Relaxed structures from a DFT study of acetone adsorbed on bare θ-TaN(0001), ending in Ta

They can include metastable forms and reference structures, such as a clean host or a free molecule. Learned potentials proposed many of the starting structures, and made any amorphous part.

A slab (C3H6N36OTa48), relaxed in r2SCAN+rVV10 with the first 36 atoms held:
94
Lattice="10.1499 0 0 -5.0749 8.79 0 0 0 30" pbc="T T F"
Ta 0 0 5
Ta 5.075 0 5
Ta 2.537 1.465 5
Ta 7.612 1.465 5
Ta 0 2.93 5
Ta 5.075 2.93 5
Ta -2.537 4.395 5
Ta 2.537 4.395 5
Ta 0 5.86 5
Ta 5.075 5.86 5
Ta -2.537 7.325 5
Ta 2.537 7.325 5
N 3.383 0 6.44
N 8.458 0 6.44
N 0.846 1.465 6.44
N 5.921 1.465 6.44
N -1.692 2.93 6.44
N 3.383 2.93 6.44
N 0.846 4.395 6.44
N 5.921 4.395 6.44
N -1.692 5.86 6.44
N 3.383 5.86 6.44
N -4.229 7.325 6.44
N 0.846 7.325 6.44
Ta 0 0 7.88
Ta 5.075 0 7.88
Ta 2.537 1.465 7.88
Ta 7.612 1.465 7.88
Ta 0 2.93 7.88
Ta 5.075 2.93 7.88
Ta -2.537 4.395 7.88
Ta 2.537 4.395 7.88
Ta 0 5.86 7.88
Ta 5.075 5.86 7.88
Ta -2.537 7.325 7.88
Ta 2.537 7.325 7.88
N 8.457 0 9.322
N 0.845 1.465 9.322
N 5.921 1.464 9.322
N -1.692 2.93 9.326
N 3.385 2.929 9.322
N 0.845 4.393 9.322
N 5.922 4.395 9.324
N -1.694 5.858 9.323
N 3.383 5.859 9.323
N -4.231 7.326 9.323
N 0.844 7.322 9.322
N -1.692 8.789 9.323
Ta -0.004 0.006 10.769
Ta 2.539 1.465 10.765
Ta 7.61 1.464 10.771
Ta 0.001 2.932 10.771
Ta 5.082 2.929 10.77
Ta -2.539 4.396 10.773
Ta 2.541 4.393 10.766
Ta -0.003 5.854 10.768
Ta 5.077 5.862 10.77
Ta -2.541 7.325 10.769
Ta 2.536 7.324 10.764
Ta -0.001 8.785 10.766
N 5.919 1.45 12.177
N 0.851 1.468 12.181
N 3.392 2.925 12.179
N 8.457 2.929 12.206
N 0.857 4.388 12.177
N 5.921 4.403 12.187
N -1.699 5.865 12.185
N 3.388 5.858 12.176
N 0.844 7.315 12.177
N 5.913 7.333 12.183
N -1.697 8.785 12.176
N 3.375 8.786 12.18
Ta 2.534 1.456 13.64
Ta 5.03 2.913 13.641
Ta 2.534 4.386 13.643
Ta 0.032 5.886 13.633
Ta -2.534 7.345 13.648
Ta 2.543 7.318 13.64
Ta 0.006 8.788 13.642
Ta 5.081 8.769 13.64
Ta 7.602 1.442 13.651
Ta 0.023 2.927 13.651
Ta -2.553 4.425 13.713
Ta 5.051 5.866 13.65
O 8.493 2.838 14.974
C 7.837 3.927 15.871
H 6.061 2.679 16.075
H -0.361 4.835 16.174
C 6.751 3.283 16.683
C -1.247 4.528 16.742
H 6.166 4.067 17.167
H -1.655 5.418 17.225
H 7.16 2.618 17.456
H -0.917 3.825 17.519

A slab (C3H6N36OTa48), relaxed in rev-vdW-DF2 with the first 36 atoms held:
94
Lattice="10.1844 0 0 -5.0922 8.8199 0 0 0 30.102" pbc="T T F"
Ta 0 0 5.017
Ta 5.092 0 5.017
Ta 2.546 1.47 5.017
Ta 7.638 1.47 5.017
Ta 0 2.94 5.017
Ta 5.092 2.94 5.017
Ta -2.546 4.41 5.017
Ta 2.546 4.41 5.017
Ta 0 5.88 5.017
Ta 5.092 5.88 5.017
Ta -2.546 7.35 5.017
Ta 2.546 7.35 5.017
N 3.394 0 6.462
N 8.487 0 6.462
N 0.849 1.47 6.462
N 5.941 1.47 6.462
N -1.698 2.94 6.462
N 3.395 2.94 6.462
N 0.849 4.41 6.462
N 5.941 4.41 6.462
N -1.698 5.88 6.462
N 3.394 5.88 6.462
N -4.243 7.35 6.462
N 0.849 7.35 6.462
Ta 0 0 7.907
Ta 5.092 0 7.907
Ta 2.546 1.47 7.907
Ta 7.638 1.47 7.907
Ta 0 2.94 7.907
Ta 5.092 2.94 7.907
Ta -2.546 4.41 7.907
Ta 2.546 4.41 7.907
Ta 0 5.88 7.907
Ta 5.092 5.88 7.907
Ta -2.546 7.35 7.907
Ta 2.546 7.35 7.907
N 3.395 -0.001 9.356
N 8.486 0 9.354
N 0.848 1.471 9.354
N 5.942 1.469 9.354
N -1.698 2.94 9.358
N 3.397 2.94 9.354
N 0.848 4.408 9.354
N 5.942 4.41 9.355
N -1.699 5.879 9.355
N 3.395 5.879 9.356
N 0.847 7.348 9.354
N -4.245 7.351 9.355
Ta -0.004 0.006 10.806
Ta 2.548 1.471 10.802
Ta 7.636 1.47 10.806
Ta 0.001 2.941 10.806
Ta 5.099 2.94 10.806
Ta -2.547 4.411 10.807
Ta 2.55 4.409 10.802
Ta -0.003 5.874 10.804
Ta 5.094 5.882 10.807
Ta -2.549 7.35 10.806
Ta 2.544 7.349 10.801
Ta -0.001 8.816 10.803
N 0.853 1.473 12.224
N 5.941 1.457 12.219
N 3.403 2.936 12.22
N 8.484 2.942 12.246
N 0.858 4.402 12.219
N 5.943 4.417 12.229
N -1.705 5.884 12.228
N 3.399 5.879 12.217
N 0.847 7.342 12.219
N 5.934 7.357 12.225
N -1.702 8.816 12.218
N 3.388 8.817 12.223
Ta 5.098 0.002 13.686
Ta 7.626 1.448 13.691
Ta 2.541 1.461 13.684
Ta 0.023 2.938 13.692
Ta 5.048 2.927 13.682
Ta 2.541 4.403 13.686
Ta 0.03 5.908 13.676
Ta 5.071 5.882 13.693
Ta 2.553 7.345 13.684
Ta -2.541 7.366 13.69
Ta 5.101 8.796 13.684
Ta -2.561 4.438 13.753
O 8.529 2.841 15.026
C 7.876 3.938 15.923
H 6.091 2.691 16.138
H -0.35 4.864 16.2
C 6.789 3.299 16.746
C -1.235 4.551 16.783
H 6.203 4.093 17.233
H -1.644 5.448 17.271
H 7.204 2.633 17.528
H -0.889 3.849 17.566

A slab (C3H6N36OTa48), relaxed in vdW-DF2 with the first 36 atoms held:
94
Lattice="10.427 0 0 -5.2135 9.03 0 0 0 30.819" pbc="T T F"
Ta 0 0 5.137
Ta 5.214 0 5.137
Ta 2.606 1.505 5.137
Ta 7.82 1.505 5.137
Ta 0 3.01 5.137
Ta 5.214 3.01 5.137
Ta -2.606 4.515 5.137
Ta 2.606 4.515 5.137
Ta 0 6.02 5.137
Ta 5.213 6.02 5.137
Ta -2.606 7.525 5.137
Ta 2.606 7.525 5.137
N 3.475 0 6.616
N 8.689 0 6.616
N 0.869 1.505 6.616
N 6.083 1.505 6.616
N -1.738 3.01 6.616
N 3.475 3.01 6.616
N 0.869 4.515 6.616
N 6.083 4.515 6.616
N -1.738 6.02 6.616
N 3.475 6.02 6.616
N -4.345 7.525 6.616
N 0.869 7.525 6.616
Ta 0 0 8.095
Ta 5.214 0 8.095
Ta 2.606 1.505 8.095
Ta 7.82 1.505 8.095
Ta 0 3.01 8.095
Ta 5.214 3.01 8.095
Ta -2.606 4.515 8.095
Ta 2.606 4.515 8.095
Ta 0 6.02 8.095
Ta 5.213 6.02 8.095
Ta -2.606 7.525 8.095
Ta 2.606 7.525 8.095
N 8.69 0 9.576
N 0.867 1.503 9.576
N 6.083 1.505 9.576
N -1.739 3.012 9.577
N 3.478 3.008 9.575
N 0.867 4.513 9.576
N 6.082 4.518 9.579
N -1.742 6.021 9.578
N 3.478 6.019 9.578
N -4.345 7.525 9.585
N 0.868 7.521 9.575
N -1.739 9.027 9.578
Ta -0.003 0.005 11.073
Ta 2.608 1.499 11.058
Ta 7.819 1.505 11.059
Ta 0 3.011 11.059
Ta 5.219 3.012 11.063
Ta -2.613 4.526 11.063
Ta 2.61 4.512 11.056
Ta -0.005 6.016 11.062
Ta 5.212 6.023 11.074
Ta -2.609 7.528 11.073
Ta 2.611 7.521 11.058
Ta 0.001 9.026 11.056
N 3.483 0.002 12.504
N 8.676 0.002 12.499
N 0.871 1.517 12.5
N 6.09 1.493 12.499
N -1.744 3.018 12.508
N 3.479 3.002 12.494
N 0.873 4.501 12.498
N 6.076 4.529 12.519
N -1.748 6.034 12.518
N 3.467 6.014 12.503
N 0.874 7.517 12.494
N -4.346 7.527 12.554
Ta 5.24 0.018 14.001
Ta 2.619 1.528 13.995
Ta 7.831 1.484 14.035
Ta 0.014 2.992 14.035
Ta 5.17 2.995 14.011
Ta -2.591 4.49 14.023
Ta 2.573 4.495 14.001
Ta 0.033 6.044 14.008
Ta 2.575 7.522 13.995
Ta -5.21 9.023 14.027
Ta 5.223 5.981 14.079
Ta -2.584 7.499 14.078
O 8.667 3.015 15.22
C 6.114 7.469 15.658
H 4.361 6.06 16.072
H -2.186 8.197 16.098
C 5.115 6.721 16.58
C -3.148 7.898 16.592
H 4.468 7.43 17.105
H -3.411 8.809 17.138
H 5.631 6.088 17.309
H -2.891 7.107 17.302
